Relaxed structures: R-3m NaErS2(10-14) on Pnma SrZnO2(001)

3 cells of NaErS2(10-14) on 5 of SrZnO2(001), with [12-3-1] along [120]; the film is strained by +3.8% and −0.4% in the plane and −0.4% along its normal. The learned potential PET-MAD placed the film on the substrate, for up to three pairs of terminations. DFT then relaxed up to 6 Å on each side of the interface, with the rest of the substrate held and the rest of the film rigid, and the same atoms of each slab alone.

The interface (21 Er, 21 Na, 80 O, 42 S, 40 Sr and 40 Zn atoms), relaxed in r2SCAN+rVV10:
244
Lattice="-6.6658 5.7911 0 -9.9988 -5.7911 0 0 0 53.76" pbc="T T F"
O -14.164 -1.383 6.744
O -10.831 -1.383 6.744
O -7.498 -1.383 6.744
O -4.165 -1.383 6.744
O -7.498 4.408 6.744
Zn -12.498 -1.854 7.442
Zn -9.165 -1.854 7.442
Zn -5.832 -1.854 7.442
Zn -9.165 3.937 7.442
Zn -5.832 3.937 7.442
Sr -10.832 -4.907 7.697
Sr -14.165 0.884 7.697
Sr -10.832 0.884 7.697
Sr -7.499 0.884 7.697
Sr -4.166 0.884 7.697
O -12.499 -3.349 8.743
O -9.166 -3.349 8.743
O -5.834 -3.349 8.743
O -9.166 2.442 8.743
O -5.834 2.442 8.743
O -15.833 -0.368 9.067
O -12.5 -0.368 9.067
O -9.167 -0.368 9.067
O -5.834 -0.368 9.067
O -2.501 -0.368 9.067
Sr -14.165 -1.889 10.182
Sr -10.832 -1.889 10.182
Sr -7.499 -1.889 10.182
Sr -4.166 -1.889 10.182
Sr -7.499 3.903 10.182
Zn -9.165 -4.686 10.305
Zn -12.497 1.105 10.305
Zn -9.165 1.105 10.305
Zn -5.832 1.105 10.305
Zn -2.499 1.105 10.305
O -10.831 -4.298 11.281
O -7.498 -4.298 11.281
O -10.831 1.493 11.281
O -7.498 1.493 11.281
O -4.165 1.493 11.281
O -12.498 -1.505 12.168
O -9.165 -1.505 12.168
O -5.833 -1.505 12.168
O -9.165 4.286 12.168
O -5.833 4.286 12.168
Sr -9.165 -4.008 13.2
Zn -14.165 -1.185 13.185
Zn -10.832 -1.185 13.185
Zn -7.499 -1.185 13.185
Zn -4.166 -1.185 13.185
Sr -12.498 1.783 13.2
Sr -9.165 1.783 13.2
Sr -5.833 1.783 13.2
Sr -2.5 1.783 13.2
Zn -7.499 4.606 13.185
O -14.165 0.29 14.455
O -10.832 0.29 14.455
O -7.499 0.29 14.455
O -4.166 0.29 14.455
O -0.833 0.29 14.455
O -10.832 -2.606 14.627
O -7.499 -2.606 14.627
O -10.832 3.185 14.627
O -7.499 3.185 14.627
O -4.166 3.185 14.627
Zn -10.832 -4.08 15.897
Zn -7.499 -4.08 15.897
Sr -12.498 -1.112 15.882
Sr -9.165 -1.112 15.882
Sr -5.833 -1.112 15.882
Sr -2.5 -1.112 15.882
Zn -10.832 1.711 15.897
Zn -7.499 1.711 15.897
Zn -4.166 1.711 15.897
Sr -5.833 4.679 15.882
O -9.165 -4.4 16.914
O -12.498 1.391 16.914
O -9.165 1.391 16.914
O -5.833 1.391 16.914
O -2.5 1.391 16.914
O -14.165 -1.391 17.827
O -10.832 -1.391 17.827
O -7.499 -1.391 17.827
O -4.166 -1.391 17.827
O -7.499 4.4 17.827
Zn -12.498 -1.711 18.844
Zn -9.165 -1.711 18.844
Zn -5.833 -1.711 18.844
Zn -9.165 4.08 18.844
Zn -5.833 4.08 18.844
Sr -10.832 -4.679 18.859
Sr -14.165 1.112 18.859
Sr -10.832 1.112 18.859
Sr -7.499 1.112 18.859
Sr -4.166 1.112 18.859
O -12.498 -3.185 20.114
O -9.165 -3.185 20.114
O -5.833 -3.185 20.114
O -9.165 2.606 20.114
O -5.833 2.606 20.114
O -15.831 -0.29 20.286
O -12.498 -0.29 20.286
O -9.165 -0.29 20.286
O -5.833 -0.29 20.286
O -2.5 -0.29 20.286
Sr -14.165 -1.783 21.541
Sr -10.832 -1.783 21.541
Sr -7.499 -1.783 21.541
Sr -4.166 -1.783 21.541
Sr -7.499 4.008 21.541
Zn -9.165 -4.606 21.556
Zn -12.498 1.185 21.556
Zn -9.165 1.185 21.556
Zn -5.833 1.185 21.556
Zn -2.5 1.185 21.556
O -10.832 -4.286 22.573
O -7.499 -4.286 22.573
O -10.832 1.505 22.573
O -7.499 1.505 22.573
O -4.166 1.505 22.573
O -12.497 -1.467 23.421
O -9.11 -1.515 23.49
O -5.768 -1.525 23.522
O -2.568 -1.458 23.481
O -5.881 4.371 23.473
Zn -14.152 -1.099 24.428
Zn -10.832 -1.145 24.424
Sr -9.148 -3.992 24.51
Zn -7.438 -1.137 24.468
Sr -9.146 1.813 24.501
Sr -2.563 1.846 24.541
Sr -5.846 1.872 24.496
Zn -7.575 4.659 24.465
Zn -4.158 -1.15 24.591
Sr -12.43 1.775 24.57
O -14.117 0.337 25.723
O -10.673 0.278 25.688
O -7.354 0.33 25.745
O -10.883 -2.582 25.819
O -0.944 0.332 25.769
O -4.256 3.285 25.822
O -7.369 -2.596 25.923
O -4.258 0.334 25.923
O -7.676 3.275 25.895
O -10.735 3.23 26.183
Sr -9.163 -1.413 27.024
Sr -5.833 4.898 26.997
Sr -5.86 -1.128 27.148
Zn -10.98 -4.005 27.193
Sr -12.518 -1.209 27.228
Sr -2.512 -0.892 27.241
Zn -7.548 1.783 27.186
Zn -7.241 -4.063 27.296
Zn -10.561 1.521 27.287
Zn -4.456 1.979 27.314
O -9.17 -4.152 27.838
O -2.684 1.942 27.95
O -12.261 1.076 27.967
O -8.854 0.692 28.101
O -6.128 2.752 28.09
S -7.005 -2.431 29.622
S -14.419 -0.81 29.83
Er -9.088 -4.18 29.964
S -10.466 -1.702 30.025
S -1.269 -0.054 30.057
Er -8.227 -0.03 30.076
S -5.634 0.785 30.124
Na -2.945 2.317 30.133
Er -6.55 3.332 30.138
Na -12.025 0.822 30.152
S -9.201 2.479 30.305
Na -4.479 -1.512 30.536
S -9.156 -4.122 32.734
Er -10.451 -1.725 32.821
Na -14.262 -0.777 32.813
S -8.144 -0.281 32.785
Er -1.425 0.146 32.847
S -12.727 -3.23 32.934
Na -6.646 -2.688 32.909
S -11.655 0.739 32.94
Na -5.41 1.09 32.921
Er -9.238 2.171 32.93
S -6.828 3.53 32.873
S -3.811 -1.214 33.042
S -10.428 -1.707 35.583
S -1.54 0.223 35.583
S -9.317 2.154 35.583
Na -8.92 -4.148 35.66
Er -12.811 -3.182 35.659
S -6.304 -2.728 35.737
Er -3.923 -1.251 35.659
S -14.081 -0.798 35.737
Na -7.809 -0.287 35.66
Er -11.7 0.679 35.659
S -5.193 1.132 35.737
Na -6.698 3.574 35.66
S -12.866 -3.17 38.36
Er -6.361 -2.714 38.436
Na -10.248 -1.75 38.438
S -3.978 -1.24 38.36
Er -14.138 -0.784 38.436
Na -1.36 0.18 38.438
S -11.755 0.691 38.36
Er -5.25 1.147 38.436
Na -9.137 2.111 38.438
S -8.742 -4.191 38.515
S -7.631 -0.331 38.515
S -6.52 3.53 38.515
S -6.417 -2.703 41.137
S -14.194 -0.772 41.137
S -5.306 1.158 41.137
Er -8.8 -4.177 41.214
Na -12.686 -3.213 41.215
Na -3.798 -1.283 41.215
Er -7.689 -0.316 41.214
Na -11.575 0.648 41.215
Er -6.578 3.544 41.214
S -10.07 -1.794 41.292
S -1.182 0.137 41.292
S -8.959 2.067 41.292
S -8.871 -4.188 43.958
S -12.511 -3.196 44.039
Er -10.114 -1.77 44.045
S -3.623 -1.266 44.039
S -7.76 -0.328 43.958
Er -1.227 0.161 44.045
S -11.4 0.665 44.039
Er -9.004 2.091 44.045
S -6.649 3.533 43.958
Na -6.258 -2.718 44.05
Na -14.035 -0.787 44.05
Na -5.147 1.143 44.05
Er -12.693 -3.166 46.676
Er -3.805 -1.236 46.676
Er -11.582 0.694 46.676
Na -8.675 -4.165 46.84
S -10.288 -1.745 46.769
Na -7.564 -0.304 46.84
S -1.4 0.186 46.769
S -9.177 2.116 46.769
Na -6.453 3.557 46.84
S -6.054 -2.696 46.953
S -13.831 -0.766 46.953
S -4.943 1.165 46.953

The strained slab of R-3m NaErS2(10-14) alone (21 Er, 21 Na and 42 S atoms), relaxed in r2SCAN+rVV10:
84
Lattice="-6.6658 5.7911 0 -9.9988 -5.7911 0 0 0 30.24" pbc="T T F"
S -6.779 -2.704 6.668
S -14.556 -0.774 6.668
S -5.669 1.156 6.668
S -10.266 -1.739 6.848
Na -4.145 -1.264 6.752
S -1.379 0.192 6.848
Na -11.921 0.668 6.754
S -9.156 2.122 6.848
Na -3.033 2.598 6.754
Er -9.003 -4.171 6.958
Er -7.892 -0.31 6.958
Er -6.781 3.551 6.958
S -9.173 -4.144 9.545
Na -6.51 -2.699 9.529
Er -10.439 -1.715 9.545
Na -14.286 -0.769 9.529
S -8.062 -0.283 9.545
Er -1.551 0.215 9.545
Na -5.399 1.162 9.529
Er -9.328 2.145 9.545
S -6.951 3.578 9.544
S -12.763 -3.164 9.633
S -3.876 -1.234 9.633
S -11.653 0.697 9.633
Na -8.96 -4.137 12.341
Er -12.85 -3.171 12.339
S -10.467 -1.696 12.263
Er -3.962 -1.24 12.339
Na -7.849 -0.276 12.341
S -1.579 0.234 12.263
Er -11.739 0.69 12.339
S -9.356 2.165 12.263
Na -6.738 3.584 12.341
S -6.343 -2.717 12.418
S -14.12 -0.787 12.418
S -5.232 1.143 12.418
S -12.906 -3.159 15.04
S -4.018 -1.229 15.04
S -11.795 0.702 15.04
Er -6.401 -2.703 15.117
Na -10.287 -1.739 15.118
Er -14.178 -0.773 15.117
Na -1.399 0.191 15.118
Er -5.29 1.157 15.117
Na -9.176 2.122 15.118
S -8.782 -4.181 15.195
S -7.671 -0.32 15.195
S -6.56 3.541 15.195
S -6.456 -2.692 17.818
S -14.233 -0.761 17.818
S -5.345 1.169 17.818
Er -8.839 -4.166 17.894
Na -12.725 -3.202 17.896
Na -3.838 -1.272 17.896
Er -7.728 -0.306 17.894
Na -11.614 0.659 17.896
Er -6.617 3.555 17.894
S -10.109 -1.783 17.973
S -1.221 0.148 17.973
S -8.998 2.078 17.973
S -8.911 -4.177 20.639
S -7.8 -0.317 20.639
S -6.689 3.544 20.639
S -12.55 -3.185 20.719
Na -6.297 -2.707 20.731
Er -10.154 -1.759 20.726
S -3.663 -1.255 20.719
Na -14.074 -0.776 20.731
Er -1.266 0.172 20.726
S -11.44 0.676 20.719
Na -5.186 1.154 20.731
Er -9.043 2.102 20.726
Er -12.732 -3.155 23.357
S -10.328 -1.734 23.45
Er -3.844 -1.225 23.357
S -1.44 0.197 23.45
Er -11.621 0.705 23.357
S -9.217 2.127 23.45
Na -8.714 -4.154 23.52
Na -7.603 -0.293 23.52
Na -6.492 3.568 23.52
S -6.094 -2.685 23.634
S -13.87 -0.755 23.634
S -4.983 1.176 23.634
